Relaxed point defects in HoCuIn (P-62m)

Each is one defect in a periodic cell, named by the atoms that it adds and removes. Nearby atoms may have rearranged, and its site needn't be the most stable one. Unless it was free, the lattice is the bulk crystal's, which may come from another functional.

One interstitial H atom (Cu6HHo6In6), relaxed in r2SCAN with the lattice free:
19
Lattice="3.6866 6.3854 0 3.6866 -6.3854 0 0 0 -7.8419" pbc="T T T"
H 3.687 -2.137 -7.826
Ho 3.009 0.034 -7.826
Ho 5.832 2.574 -7.826
Ho 2.221 3.75 -7.826
Cu 3.687 6.377 -7.826
Cu 3.687 -2.137 -5.925
In 5.501 -0.009 -5.858
In 0.937 1.613 -5.858
Cu 3.687 2.12 -5.855
In 4.624 4.755 -5.858
Ho 3.042 -0.011 -3.905
Ho 5.855 2.626 -3.905
Ho 2.165 3.744 -3.905
Cu 3.687 6.377 -3.905
In 5.501 -0.009 -1.953
In 0.937 1.613 -1.953
Cu 3.687 2.12 -1.955
In 4.624 4.755 -1.953
Cu 3.687 -2.137 -1.885
